Relaxed structures from a DFT study of the Al adatom on La-terminated C15 Al2La(331)

They can include metastable forms and reference structures, such as a clean host or a free molecule. Learned potentials proposed many of the starting structures, and made any amorphous part.

The clean face (23 Al and 11 La atoms), relaxed in r2SCAN with the first 15 atoms held:
34
Lattice="5.7517 0 0 2.8759 12.5356 0 0 0 25" pbc="T T F"
Al 5.752 3.299 6.5
Al 4.314 9.567 6.5
Al 7.19 9.567 6.5
La 0 0 7.2
Al 2.876 7.257 7.433
La 2.876 1.979 7.666
Al 1.438 4.948 8.366
Al 4.314 4.948 8.366
Al 5.752 11.216 8.366
La 5.752 7.917 9.066
Al 5.752 2.639 9.299
La 2.876 9.896 9.532
Al 1.438 0.33 10.232
Al 4.314 0.33 10.232
Al 2.876 6.598 10.232
La 2.876 3.281 10.897
Al 5.752 10.558 11.184
La 5.752 5.344 11.411
Al 5.752 2.018 12.065
Al 4.324 8.264 12.185
Al 7.179 8.264 12.185
La 2.876 11.221 12.752
Al 2.876 6 13.055
La 2.876 0.798 13.196
Al 1.442 3.688 13.941
Al 4.31 3.688 13.941
Al 5.752 9.974 14.053
Al 5.752 1.39 14.84
La 5.752 6.515 14.813
La 2.876 8.725 15.157
Al 2.876 5.313 15.688
Al 4.314 11.749 15.732
Al 7.19 11.749 15.732
La 2.876 2.173 16.45

A slab (69 Al and 33 La atoms), relaxed in r2SCAN with the first 45 atoms held:
102
Lattice="8.6276 12.5356 0 -8.6276 12.5356 0 0 0 25" pbc="T T F"
Al 0 3.299 6.5
Al -4.314 9.567 6.5
Al -1.438 9.567 6.5
Al 1.438 9.567 6.5
Al 4.314 9.567 6.5
Al -2.876 15.834 6.5
Al 2.876 15.834 6.5
Al -1.438 22.102 6.5
Al 1.438 22.102 6.5
La 0 0 7.2
La -2.876 12.536 7.2
La 2.876 12.536 7.2
Al -2.876 7.257 7.433
Al 2.876 7.257 7.433
Al 0 19.793 7.433
La -5.752 14.515 7.666
La 0 14.515 7.666
La 5.752 14.515 7.666
Al -1.438 4.948 8.366
Al 1.438 4.948 8.366
Al -5.752 11.216 8.366
Al 0 11.216 8.366
Al 5.752 11.216 8.366
Al -4.314 17.484 8.366
Al -1.438 17.484 8.366
Al 1.438 17.484 8.366
Al 4.314 17.484 8.366
La 0 7.917 9.066
La -2.876 20.453 9.066
La 2.876 20.453 9.066
Al 0 2.639 9.299
Al -2.876 15.175 9.299
Al 2.876 15.175 9.299
La -2.876 9.896 9.532
La 2.876 9.896 9.532
La 0 22.432 9.532
Al -2.876 6.598 10.232
Al 2.876 6.598 10.232
Al -7.19 12.865 10.232
Al -4.314 12.865 10.232
Al -1.438 12.865 10.232
Al 1.438 12.865 10.232
Al 4.314 12.866 10.232
Al 7.19 12.866 10.232
Al 0 19.133 10.232
La -5.752 15.82 10.895
La 0 15.82 10.895
La 5.752 15.82 10.895
Al -5.752 10.557 11.182
Al 0 10.557 11.182
Al 5.752 10.557 11.182
La 0 5.34 11.408
La -2.876 17.876 11.408
La 2.876 17.876 11.408
Al 0 2.018 12.063
Al -2.876 14.553 12.063
Al 2.876 14.553 12.063
Al -4.324 8.263 12.182
Al -1.428 8.263 12.182
Al 1.428 8.263 12.182
Al 4.324 8.263 12.182
Al -1.448 20.798 12.182
Al 1.448 20.798 12.182
La -2.876 11.221 12.75
La 2.876 11.221 12.75
La 0 23.756 12.75
Al -2.876 5.996 13.048
Al 2.876 5.996 13.048
Al 0 18.532 13.048
La -5.752 13.328 13.192
La 0 13.328 13.192
La 5.752 13.328 13.192
Al -1.441 3.686 13.935
Al 1.441 3.686 13.935
Al -4.317 16.221 13.935
Al -1.435 16.221 13.935
Al 1.435 16.221 13.935
Al 4.317 16.221 13.935
Al -5.752 9.972 14.045
Al 0 9.972 14.045
Al 5.752 9.972 14.045
Al 0 1.387 14.833
La 0 6.512 14.808
Al -2.876 13.923 14.833
Al 2.876 13.923 14.833
La -2.876 19.048 14.808
La 2.876 19.048 14.808
La -2.876 8.72 15.149
La 2.876 8.72 15.149
La 0 21.256 15.149
Al -2.876 5.307 15.681
Al 2.876 5.307 15.681
Al -7.191 11.746 15.729
Al -4.312 11.746 15.729
Al -1.44 11.746 15.729
Al 1.44 11.746 15.729
Al 4.312 11.746 15.729
Al 7.191 11.746 15.729
Al 0 17.842 15.681
La -5.752 14.705 16.444
La 0 14.705 16.444
La 5.752 14.705 16.444

A slab (70 Al and 33 La atoms), relaxed in r2SCAN with the first 45 atoms held:
103
Lattice="8.6276 12.5356 0 -8.6276 12.5356 0 0 0 25" pbc="T T F"
Al 0 3.299 6.5
Al -4.314 9.567 6.5
Al -1.438 9.567 6.5
Al 1.438 9.567 6.5
Al 4.314 9.567 6.5
Al -2.876 15.834 6.5
Al 2.876 15.834 6.5
Al -1.438 22.102 6.5
Al 1.438 22.102 6.5
La 0 0 7.2
La -2.876 12.536 7.2
La 2.876 12.536 7.2
Al -2.876 7.257 7.433
Al 2.876 7.257 7.433
Al 0 19.793 7.433
La -5.752 14.515 7.666
La 0 14.515 7.666
La 5.752 14.515 7.666
Al -1.438 4.948 8.366
Al 1.438 4.948 8.366
Al -5.752 11.216 8.366
Al 0 11.216 8.366
Al 5.752 11.216 8.366
Al -4.314 17.484 8.366
Al -1.438 17.484 8.366
Al 1.438 17.484 8.366
Al 4.314 17.484 8.366
La 0 7.917 9.066
La -2.876 20.453 9.066
La 2.876 20.453 9.066
Al 0 2.639 9.299
Al -2.876 15.175 9.299
Al 2.876 15.175 9.299
La -2.876 9.896 9.532
La 2.876 9.896 9.532
La 0 22.432 9.532
Al -2.876 6.598 10.232
Al 2.876 6.598 10.232
Al -7.19 12.865 10.232
Al -4.314 12.865 10.232
Al -1.438 12.865 10.232
Al 1.438 12.865 10.232
Al 4.314 12.866 10.232
Al 7.19 12.866 10.232
Al 0 19.133 10.232
La -5.751 15.824 10.899
La -0.001 15.824 10.899
La 5.752 15.827 10.911
Al -5.751 10.554 11.187
Al 0 10.554 11.187
Al 5.752 10.571 11.176
La 0.013 5.33 11.432
La -2.875 17.902 11.352
La 2.862 17.866 11.432
Al -2.876 14.544 12.047
Al 0.011 2.013 12.068
Al 2.865 14.548 12.068
Al -4.326 8.25 12.194
Al -1.425 8.25 12.194
Al 1.427 8.263 12.185
Al 4.317 8.28 12.162
Al -1.441 20.815 12.162
Al 1.449 20.799 12.184
La -2.876 11.205 12.75
La 2.869 11.222 12.743
La 0.006 23.758 12.743
Al -2.876 5.996 13.06
Al 2.886 5.99 13.053
Al -0.009 18.525 13.052
La -5.75 13.297 13.205
La -0.003 13.298 13.206
La 5.752 13.334 13.194
Al -4.315 16.219 13.841
Al -1.437 16.218 13.843
Al -1.429 3.684 13.957
Al 1.481 3.677 13.97
Al 5.752 10.01 14.027
Al 1.396 16.212 13.97
Al 4.305 16.219 13.957
Al -5.752 9.949 14.056
Al 0.001 9.949 14.056
La -2.872 19.189 14.694
Al 0.017 1.377 14.832
La 0.034 6.492 14.827
Al 2.858 13.913 14.833
La 2.843 19.029 14.826
Al -2.876 13.893 14.877
La 2.892 8.725 15.148
La -0.014 21.261 15.147
La -2.875 8.689 15.164
Al -2.875 5.307 15.689
Al 3.009 5.291 15.729
Al -7.193 11.725 15.731
Al -4.322 11.691 15.725
Al -1.43 11.693 15.725
Al 1.441 11.724 15.73
Al 4.308 11.747 15.732
Al 7.196 11.747 15.732
Al -0.128 17.826 15.728
Al -2.879 16.29 16.162
La 5.752 14.69 16.445
La -5.678 14.677 16.509
La -0.076 14.678 16.51

A slab (70 Al and 33 La atoms), relaxed in r2SCAN with the first 45 atoms held:
103
Lattice="8.6276 12.5356 0 -8.6276 12.5356 0 0 0 25" pbc="T T F"
Al 0 3.299 6.5
Al -4.314 9.567 6.5
Al -1.438 9.567 6.5
Al 1.438 9.567 6.5
Al 4.314 9.567 6.5
Al -2.876 15.834 6.5
Al 2.876 15.834 6.5
Al -1.438 22.102 6.5
Al 1.438 22.102 6.5
La 0 0 7.2
La -2.876 12.536 7.2
La 2.876 12.536 7.2
Al -2.876 7.257 7.433
Al 2.876 7.257 7.433
Al 0 19.793 7.433
La -5.752 14.515 7.666
La 0 14.515 7.666
La 5.752 14.515 7.666
Al -1.438 4.948 8.366
Al 1.438 4.948 8.366
Al -5.752 11.216 8.366
Al 0 11.216 8.366
Al 5.752 11.216 8.366
Al -4.314 17.484 8.366
Al -1.438 17.484 8.366
Al 1.438 17.484 8.366
Al 4.314 17.484 8.366
La 0 7.917 9.066
La -2.876 20.453 9.066
La 2.876 20.453 9.066
Al 0 2.639 9.299
Al -2.876 15.175 9.299
Al 2.876 15.175 9.299
La -2.876 9.896 9.532
La 2.876 9.896 9.532
La 0 22.432 9.532
Al -2.876 6.598 10.232
Al 2.876 6.598 10.232
Al -7.19 12.865 10.232
Al -4.314 12.865 10.232
Al -1.438 12.865 10.232
Al 1.438 12.865 10.232
Al 4.314 12.866 10.232
Al 7.19 12.866 10.232
Al 0 19.133 10.232
La -5.751 15.82 10.894
La -0.001 15.82 10.894
La 5.752 15.821 10.906
Al -5.745 10.548 11.182
Al -0.006 10.548 11.182
Al 5.752 10.562 11.156
La -0.002 5.33 11.415
La -2.876 17.883 11.442
La 2.878 17.865 11.415
Al -0.006 2.006 12.064
Al 2.882 14.541 12.064
Al -2.876 14.553 12.062
Al -4.326 8.253 12.186
Al -1.426 8.253 12.186
Al 1.43 8.254 12.181
Al 4.315 8.26 12.169
Al -1.439 20.795 12.169
Al 1.446 20.789 12.181
La -2.876 11.215 12.739
La 2.852 11.219 12.72
La 0.024 23.754 12.72
Al -2.876 5.988 13.05
Al 2.875 5.988 13.051
Al 0.001 18.524 13.051
La -5.745 13.331 13.188
La -0.007 13.331 13.188
La 5.752 13.317 13.232
Al -1.44 3.675 13.942
Al 1.445 3.68 13.94
Al 5.752 9.992 13.884
Al -4.308 16.221 13.949
Al -1.444 16.221 13.949
Al 1.431 16.216 13.94
Al 4.316 16.211 13.942
Al -5.745 9.964 14.035
Al -0.006 9.964 14.034
Al 0.006 1.365 14.849
La -0.001 6.492 14.809
Al -2.876 13.912 14.825
Al 2.869 13.901 14.849
La 2.877 19.028 14.809
La -2.876 19.131 14.879
La -2.876 8.708 15.145
La 2.904 8.711 15.238
La -0.028 21.247 15.238
Al -2.876 5.296 15.684
Al 2.869 5.291 15.68
Al -7.155 11.731 15.694
Al -4.303 11.736 15.72
Al -1.449 11.736 15.72
Al 1.403 11.731 15.694
Al 4.255 11.691 15.729
Al 7.248 11.691 15.729
Al 0.007 17.826 15.68
La -5.755 14.685 16.439
La 0.003 14.685 16.439
La 5.752 14.734 16.448
Al 5.751 9.581 16.534

A slab (70 Al and 33 La atoms), relaxed in r2SCAN with the first 45 atoms held:
103
Lattice="8.6276 12.5356 0 -8.6276 12.5356 0 0 0 25" pbc="T T F"
Al 0 3.299 6.5
Al -4.314 9.567 6.5
Al -1.438 9.567 6.5
Al 1.438 9.567 6.5
Al 4.314 9.567 6.5
Al -2.876 15.834 6.5
Al 2.876 15.834 6.5
Al -1.438 22.102 6.5
Al 1.438 22.102 6.5
La 0 0 7.2
La -2.876 12.536 7.2
La 2.876 12.536 7.2
Al -2.876 7.257 7.433
Al 2.876 7.257 7.433
Al 0 19.793 7.433
La -5.752 14.515 7.666
La 0 14.515 7.666
La 5.752 14.515 7.666
Al -1.438 4.948 8.366
Al 1.438 4.948 8.366
Al -5.752 11.216 8.366
Al 0 11.216 8.366
Al 5.752 11.216 8.366
Al -4.314 17.484 8.366
Al -1.438 17.484 8.366
Al 1.438 17.484 8.366
Al 4.314 17.484 8.366
La 0 7.917 9.066
La -2.876 20.453 9.066
La 2.876 20.453 9.066
Al 0 2.639 9.299
Al -2.876 15.175 9.299
Al 2.876 15.175 9.299
La -2.876 9.896 9.532
La 2.876 9.896 9.532
La 0 22.432 9.532
Al -2.876 6.598 10.232
Al 2.876 6.598 10.232
Al -7.19 12.865 10.232
Al -4.314 12.865 10.232
Al -1.438 12.865 10.232
Al 1.438 12.865 10.232
Al 4.314 12.866 10.232
Al 7.19 12.866 10.232
Al 0 19.133 10.232
La -5.731 15.832 10.941
La -0.014 15.809 10.906
La 5.761 15.822 10.902
Al -5.751 10.547 11.175
Al -0.003 10.566 11.195
Al 5.74 10.569 11.18
La 0.027 5.323 11.43
La -2.874 17.884 11.373
La 2.893 17.89 11.375
Al -0.004 2.016 12.063
Al -2.877 14.531 12.078
Al 2.858 14.558 12.06
Al -1.446 20.824 12.146
Al -1.417 8.248 12.182
Al -4.32 8.251 12.184
Al 1.433 8.256 12.195
Al 4.307 8.277 12.168
Al 1.452 20.801 12.175
La -0.013 23.746 12.734
La -2.882 11.213 12.766
La 2.846 11.242 12.767
Al 0.023 18.55 13.019
Al -2.856 5.994 13.051
Al 2.887 5.981 13.092
La -5.805 13.276 13.175
La 5.74 13.341 13.191
La -0.025 13.352 13.362
Al 1.492 16.308 13.767
Al -1.413 16.228 13.898
Al 4.322 16.235 13.933
Al -1.424 3.684 13.952
Al 1.477 3.685 13.971
Al -5.773 9.931 14.03
Al 0 9.92 14.047
Al 5.727 10.011 14.026
Al -4.247 16.175 14.006
La -2.835 19.141 14.655
Al -0.025 1.36 14.822
Al -2.976 13.784 14.812
La 2.875 19.04 14.813
La 0.04 6.48 14.858
Al 2.838 13.952 14.862
La -0.036 21.248 15.146
La -2.893 8.676 15.16
La 2.904 8.695 15.176
Al -2.861 5.301 15.682
Al -4.378 11.645 15.743
Al -1.455 11.634 15.74
Al 1.398 11.647 15.734
Al -7.239 11.677 15.716
Al 7.161 11.74 15.723
Al -0.062 17.875 15.728
Al 3.049 5.247 15.792
Al 4.272 11.756 15.753
Al 0.453 15.243 15.963
La -5.837 14.577 16.44
La 5.74 14.694 16.447
La -2.467 16.059 16.854

A slab (70 Al and 33 La atoms), relaxed in r2SCAN with the first 45 atoms held:
103
Lattice="8.6276 12.5356 0 -8.6276 12.5356 0 0 0 25" pbc="T T F"
Al 0 3.299 6.5
Al -4.314 9.567 6.5
Al -1.438 9.567 6.5
Al 1.438 9.567 6.5
Al 4.314 9.567 6.5
Al -2.876 15.834 6.5
Al 2.876 15.834 6.5
Al -1.438 22.102 6.5
Al 1.438 22.102 6.5
La 0 0 7.2
La -2.876 12.536 7.2
La 2.876 12.536 7.2
Al -2.876 7.257 7.433
Al 2.876 7.257 7.433
Al 0 19.793 7.433
La -5.752 14.515 7.666
La 0 14.515 7.666
La 5.752 14.515 7.666
Al -1.438 4.948 8.366
Al 1.438 4.948 8.366
Al -5.752 11.216 8.366
Al 0 11.216 8.366
Al 5.752 11.216 8.366
Al -4.314 17.484 8.366
Al -1.438 17.484 8.366
Al 1.438 17.484 8.366
Al 4.314 17.484 8.366
La 0 7.917 9.066
La -2.876 20.453 9.066
La 2.876 20.453 9.066
Al 0 2.639 9.299
Al -2.876 15.175 9.299
Al 2.876 15.175 9.299
La -2.876 9.896 9.532
La 2.876 9.896 9.532
La 0 22.432 9.532
Al -2.876 6.598 10.232
Al 2.876 6.598 10.232
Al -7.19 12.865 10.232
Al -4.314 12.865 10.232
Al -1.438 12.865 10.232
Al 1.438 12.865 10.232
Al 4.314 12.866 10.232
Al 7.19 12.866 10.232
Al 0 19.133 10.232
La -5.75 15.822 10.896
La -0.002 15.805 10.875
La 5.751 15.823 10.894
Al -5.752 10.558 11.184
Al 0 10.552 11.183
Al 5.75 10.554 11.185
La 0.002 5.343 11.403
La -2.871 17.882 11.42
La 2.87 17.887 11.434
Al -0.001 2.022 12.06
Al -2.876 14.546 12.054
Al 2.873 14.546 12.052
Al -4.319 8.269 12.184
Al -1.428 8.263 12.188
Al 1.427 8.262 12.187
Al 4.322 8.264 12.189
Al -1.453 20.805 12.193
Al 1.449 20.806 12.194
La -2.872 11.218 12.748
La 2.872 11.217 12.749
La -0.001 23.748 12.759
Al -0.004 18.523 12.998
Al -2.873 5.999 13.051
Al 2.878 6.003 13.054
La -5.749 13.338 13.178
La 0 13.306 13.188
La 5.752 13.328 13.184
Al -1.439 3.686 13.927
Al 1.443 3.692 13.931
Al -4.316 16.226 13.937
Al -1.455 16.182 13.885
Al 1.441 16.174 13.868
Al 4.321 16.214 13.936
Al -5.74 9.999 14.032
Al 5.743 9.982 14.044
Al -0.003 9.962 14.053
Al 0.001 1.4 14.828
La -0.004 6.508 14.812
Al -2.873 13.917 14.833
Al 2.878 13.918 14.832
La -2.856 19.034 14.866
La 2.839 19.008 14.898
La -2.89 8.72 15.163
La 2.88 8.718 15.16
La 0.008 21.32 15.226
Al -0.042 17.71 15.58
Al -2.865 5.295 15.675
Al 2.873 5.308 15.68
Al -1.442 11.74 15.73
Al 1.442 11.745 15.733
Al 4.315 11.749 15.728
Al -7.178 11.782 15.724
Al -4.313 11.756 15.725
Al 7.184 11.781 15.728
La -5.748 14.711 16.449
La 0.02 14.701 16.453
La 5.748 14.71 16.452
Al 0.582 19.218 17.457

A slab (70 Al and 33 La atoms), relaxed in r2SCAN with the first 45 atoms held:
103
Lattice="8.6276 12.5356 0 -8.6276 12.5356 0 0 0 25" pbc="T T F"
Al 0 3.299 6.5
Al -4.314 9.567 6.5
Al -1.438 9.567 6.5
Al 1.438 9.567 6.5
Al 4.314 9.567 6.5
Al -2.876 15.834 6.5
Al 2.876 15.834 6.5
Al -1.438 22.102 6.5
Al 1.438 22.102 6.5
La 0 0 7.2
La -2.876 12.536 7.2
La 2.876 12.536 7.2
Al -2.876 7.257 7.433
Al 2.876 7.257 7.433
Al 0 19.793 7.433
La -5.752 14.515 7.666
La 0 14.515 7.666
La 5.752 14.515 7.666
Al -1.438 4.948 8.366
Al 1.438 4.948 8.366
Al -5.752 11.216 8.366
Al 0 11.216 8.366
Al 5.752 11.216 8.366
Al -4.314 17.484 8.366
Al -1.438 17.484 8.366
Al 1.438 17.484 8.366
Al 4.314 17.484 8.366
La 0 7.917 9.066
La -2.876 20.453 9.066
La 2.876 20.453 9.066
Al 0 2.639 9.299
Al -2.876 15.175 9.299
Al 2.876 15.175 9.299
La -2.876 9.896 9.532
La 2.876 9.896 9.532
La 0 22.432 9.532
Al -2.876 6.598 10.232
Al 2.876 6.598 10.232
Al -7.19 12.865 10.232
Al -4.314 12.865 10.232
Al -1.438 12.865 10.232
Al 1.438 12.865 10.232
Al 4.314 12.866 10.232
Al 7.19 12.866 10.232
Al 0 19.133 10.232
La -5.753 15.824 10.899
La 0 15.827 10.911
La 5.752 15.824 10.899
Al -5.753 10.554 11.187
Al 0 10.571 11.177
Al 5.752 10.554 11.187
La 0 5.365 11.352
La -2.89 17.865 11.432
La 2.889 17.866 11.432
Al 0 2.008 12.048
Al -2.887 14.548 12.069
Al 2.886 14.548 12.069
Al -4.325 8.263 12.185
Al -1.435 8.279 12.163
Al 1.434 8.279 12.163
Al 4.324 8.263 12.185
Al -1.451 20.785 12.193
Al 1.45 20.785 12.194
La -2.883 11.222 12.745
La 2.882 11.221 12.744
La 0 23.74 12.75
Al -2.866 5.989 13.054
Al 2.865 5.989 13.054
Al 0 18.531 13.062
La -5.754 13.297 13.206
La -0.001 13.333 13.196
La 5.753 13.296 13.206
Al -1.44 3.681 13.843
Al 1.439 3.682 13.843
Al -0.001 10.01 14.028
Al -4.357 16.212 13.97
Al -1.446 16.218 13.957
Al 1.446 16.218 13.957
Al 4.355 16.211 13.97
Al -5.751 9.947 14.057
Al 5.75 9.947 14.056
La 0 6.652 14.697
Al -2.894 13.913 14.836
Al 2.893 13.913 14.836
La -2.91 19.026 14.826
La 2.909 19.026 14.828
Al -0.001 1.357 14.875
La -2.862 8.723 15.149
La 2.86 8.723 15.149
La 0 21.223 15.166
Al -2.749 5.29 15.73
Al 2.747 5.29 15.729
Al -7.18 11.691 15.725
Al -4.31 11.723 15.732
Al -1.446 11.745 15.734
Al 1.444 11.745 15.734
Al 4.309 11.723 15.732
Al 7.179 11.69 15.726
Al -0.001 17.841 15.691
Al -0.001 3.754 16.163
La -0.001 14.689 16.446
La -5.828 14.678 16.509
La 5.825 14.677 16.509

A slab (70 Al and 33 La atoms), relaxed in r2SCAN with the first 45 atoms held:
103
Lattice="8.6276 12.5356 0 -8.6276 12.5356 0 0 0 25" pbc="T T F"
Al 0 3.299 6.5
Al -4.314 9.567 6.5
Al -1.438 9.567 6.5
Al 1.438 9.567 6.5
Al 4.314 9.567 6.5
Al -2.876 15.834 6.5
Al 2.876 15.834 6.5
Al -1.438 22.102 6.5
Al 1.438 22.102 6.5
La 0 0 7.2
La -2.876 12.536 7.2
La 2.876 12.536 7.2
Al -2.876 7.257 7.433
Al 2.876 7.257 7.433
Al 0 19.793 7.433
La -5.752 14.515 7.666
La 0 14.515 7.666
La 5.752 14.515 7.666
Al -1.438 4.948 8.366
Al 1.438 4.948 8.366
Al -5.752 11.216 8.366
Al 0 11.216 8.366
Al 5.752 11.216 8.366
Al -4.314 17.484 8.366
Al -1.438 17.484 8.366
Al 1.438 17.484 8.366
Al 4.314 17.484 8.366
La 0 7.917 9.066
La -2.876 20.453 9.066
La 2.876 20.453 9.066
Al 0 2.639 9.299
Al -2.876 15.175 9.299
Al 2.876 15.175 9.299
La -2.876 9.896 9.532
La 2.876 9.896 9.532
La 0 22.432 9.532
Al -2.876 6.598 10.232
Al 2.876 6.598 10.232
Al -7.19 12.865 10.232
Al -4.314 12.865 10.232
Al -1.438 12.865 10.232
Al 1.438 12.865 10.232
Al 4.314 12.866 10.232
Al 7.19 12.866 10.232
Al 0 19.133 10.232
La -5.752 15.827 10.911
La 0.001 15.824 10.899
La 5.751 15.824 10.898
Al -5.752 10.571 11.177
Al 0.001 10.554 11.187
Al 5.751 10.554 11.187
La -0.014 5.329 11.432
La -2.863 17.865 11.432
La 2.875 17.901 11.351
Al 2.876 14.543 12.048
Al -0.011 2.012 12.069
Al -2.865 14.548 12.069
Al 1.425 8.25 12.194
Al 4.326 8.25 12.193
Al -4.317 8.279 12.162
Al -1.427 8.263 12.185
Al -1.449 20.798 12.185
Al 1.441 20.815 12.162
La -2.869 11.221 12.744
La -0.007 23.757 12.745
La 2.876 11.204 12.75
Al -2.886 5.989 13.053
Al 2.876 5.995 13.062
Al 0.01 18.524 13.054
La -5.752 13.333 13.196
La 0.001 13.296 13.206
La 5.75 13.297 13.206
Al 1.436 16.217 13.843
Al 4.315 16.218 13.843
Al -1.48 3.676 13.969
Al 1.43 3.683 13.957
Al -5.752 10.01 14.028
Al -4.305 16.218 13.957
Al -1.396 16.211 13.969
Al -0.001 9.947 14.056
Al 5.752 9.947 14.057
La 2.876 19.189 14.696
Al -0.018 1.378 14.836
La -0.033 6.49 14.827
Al -2.858 13.913 14.835
La -2.842 19.026 14.829
Al 2.876 13.893 14.875
La -2.891 8.723 15.148
La 0.014 21.257 15.15
La 2.877 8.688 15.166
Al -3.005 5.29 15.73
Al 2.876 5.305 15.691
Al -7.197 11.745 15.734
Al -4.307 11.745 15.733
Al -1.442 11.723 15.732
Al 1.428 11.691 15.725
Al 4.323 11.691 15.725
Al 7.193 11.722 15.732
Al 0.129 17.825 15.73
Al 2.875 16.29 16.164
La -5.752 14.689 16.446
La 0.074 14.676 16.509
La 5.676 14.678 16.508

A slab (70 Al and 33 La atoms), relaxed in r2SCAN with the first 45 atoms held:
103
Lattice="8.6276 12.5356 0 -8.6276 12.5356 0 0 0 25" pbc="T T F"
Al 0 3.299 6.5
Al -4.314 9.567 6.5
Al -1.438 9.567 6.5
Al 1.438 9.567 6.5
Al 4.314 9.567 6.5
Al -2.876 15.834 6.5
Al 2.876 15.834 6.5
Al -1.438 22.102 6.5
Al 1.438 22.102 6.5
La 0 0 7.2
La -2.876 12.536 7.2
La 2.876 12.536 7.2
Al -2.876 7.257 7.433
Al 2.876 7.257 7.433
Al 0 19.793 7.433
La -5.752 14.515 7.666
La 0 14.515 7.666
La 5.752 14.515 7.666
Al -1.438 4.948 8.366
Al 1.438 4.948 8.366
Al -5.752 11.216 8.366
Al 0 11.216 8.366
Al 5.752 11.216 8.366
Al -4.314 17.484 8.366
Al -1.438 17.484 8.366
Al 1.438 17.484 8.366
Al 4.314 17.484 8.366
La 0 7.917 9.066
La -2.876 20.453 9.066
La 2.876 20.453 9.066
Al 0 2.639 9.299
Al -2.876 15.175 9.299
Al 2.876 15.175 9.299
La -2.876 9.896 9.532
La 2.876 9.896 9.532
La 0 22.432 9.532
Al -2.876 6.598 10.232
Al 2.876 6.598 10.232
Al -7.19 12.865 10.232
Al -4.314 12.865 10.232
Al -1.438 12.865 10.232
Al 1.438 12.865 10.232
Al 4.314 12.866 10.232
Al 7.19 12.866 10.232
Al 0 19.133 10.232
La -5.755 15.816 10.905
La 0 15.831 10.905
La 5.754 15.816 10.905
Al -5.752 10.566 11.187
Al 0 10.559 11.177
Al 5.752 10.566 11.188
La 0 5.324 11.405
La -2.873 17.881 11.41
La 2.872 17.881 11.41
Al 0 2.02 12.051
Al -2.87 14.565 12.068
Al 2.87 14.565 12.068
Al -4.318 8.259 12.178
Al -1.423 8.258 12.176
Al 1.423 8.258 12.176
Al 4.318 8.259 12.178
Al -1.45 20.803 12.19
Al 1.45 20.803 12.19
La -2.865 11.218 12.74
La 2.865 11.218 12.74
La 0 23.75 12.751
Al -2.872 6.001 13.053
Al 2.873 6.001 13.053
Al 0 18.542 13.057
La -5.739 13.342 13.184
La 0 13.337 13.187
La 5.738 13.341 13.185
Al -1.441 3.692 13.94
Al 1.442 3.692 13.94
Al -1.442 16.229 13.945
Al 1.442 16.229 13.945
Al 0 9.986 14.036
Al -4.325 16.224 13.962
Al 4.326 16.224 13.962
Al -5.741 9.978 14.051
Al 5.741 9.978 14.05
Al 0.001 1.394 14.755
La 0.001 6.529 14.811
Al -2.875 13.938 14.825
Al 2.875 13.938 14.825
La -2.877 19.058 14.817
La 2.877 19.057 14.817
La -2.867 8.733 15.142
La 2.867 8.733 15.142
La 0.001 21.242 15.154
Al -2.87 5.327 15.687
Al 2.87 5.327 15.687
Al -7.093 11.743 15.718
Al 7.094 11.742 15.718
Al -4.269 11.769 15.691
Al -1.434 11.757 15.728
Al 1.434 11.757 15.728
Al 4.268 11.768 15.691
Al 0 17.848 15.688
La 0 14.708 16.447
La -5.873 14.68 16.549
La 5.872 14.679 16.549
Al 0 0.623 17.371

A slab (70 Al and 33 La atoms), relaxed in r2SCAN with the first 45 atoms held:
103
Lattice="8.6276 12.5356 0 -8.6276 12.5356 0 0 0 25" pbc="T T F"
Al 0 3.299 6.5
Al -4.314 9.567 6.5
Al -1.438 9.567 6.5
Al 1.438 9.567 6.5
Al 4.314 9.567 6.5
Al -2.876 15.834 6.5
Al 2.876 15.834 6.5
Al -1.438 22.102 6.5
Al 1.438 22.102 6.5
La 0 0 7.2
La -2.876 12.536 7.2
La 2.876 12.536 7.2
Al -2.876 7.257 7.433
Al 2.876 7.257 7.433
Al 0 19.793 7.433
La -5.752 14.515 7.666
La 0 14.515 7.666
La 5.752 14.515 7.666
Al -1.438 4.948 8.366
Al 1.438 4.948 8.366
Al -5.752 11.216 8.366
Al 0 11.216 8.366
Al 5.752 11.216 8.366
Al -4.314 17.484 8.366
Al -1.438 17.484 8.366
Al 1.438 17.484 8.366
Al 4.314 17.484 8.366
La 0 7.917 9.066
La -2.876 20.453 9.066
La 2.876 20.453 9.066
Al 0 2.639 9.299
Al -2.876 15.175 9.299
Al 2.876 15.175 9.299
La -2.876 9.896 9.532
La 2.876 9.896 9.532
La 0 22.432 9.532
Al -2.876 6.598 10.232
Al 2.876 6.598 10.232
Al -7.19 12.865 10.232
Al -4.314 12.865 10.232
Al -1.438 12.865 10.232
Al 1.438 12.865 10.232
Al 4.314 12.866 10.232
Al 7.19 12.866 10.232
Al 0 19.133 10.232
La -5.749 15.815 10.905
La -0.003 15.816 10.905
La 5.752 15.831 10.905
Al -5.751 10.566 11.188
Al 0 10.566 11.188
Al 5.752 10.559 11.178
La -0.003 5.346 11.41
La -2.876 17.86 11.405
La 2.879 17.881 11.411
Al -0.005 2.029 12.068
Al -2.876 14.556 12.051
Al 2.881 14.565 12.068
Al -4.325 8.267 12.19
Al -1.426 8.267 12.19
Al 1.433 8.259 12.179
Al 4.329 8.259 12.176
Al -1.453 20.794 12.176
Al 1.443 20.795 12.179
La 2.886 11.218 12.74
La -0.01 23.754 12.74
La -2.876 11.215 12.751
Al -2.876 6.006 13.057
Al 2.879 6.001 13.053
Al -0.003 18.537 13.053
La -5.765 13.342 13.185
La 0.013 13.342 13.185
La 5.752 13.337 13.188
Al -1.434 3.693 13.945
Al -4.317 16.228 13.94
Al -1.434 16.228 13.94
Al 4.31 16.229 13.945
Al 1.45 3.689 13.961
Al 5.752 9.986 14.037
Al 1.426 16.224 13.961
Al -5.762 9.978 14.051
Al 0.01 9.978 14.051
Al -0.001 1.401 14.826
La 0.001 6.521 14.817
Al -2.876 13.93 14.755
Al 2.877 13.937 14.826
La -2.876 19.065 14.812
La 2.875 19.057 14.817
La 2.884 8.733 15.142
La -0.008 21.269 15.142
La -2.876 8.704 15.155
Al -2.876 5.311 15.687
Al 2.881 5.327 15.687
Al -4.408 11.743 15.718
Al -1.343 11.743 15.718
Al -7.233 11.768 15.691
Al 1.481 11.768 15.691
Al 4.317 11.757 15.728
Al 7.186 11.757 15.728
Al -0.006 17.862 15.686
La 5.752 14.707 16.446
La -5.634 14.68 16.548
La -0.118 14.68 16.548
Al -2.876 13.162 17.371
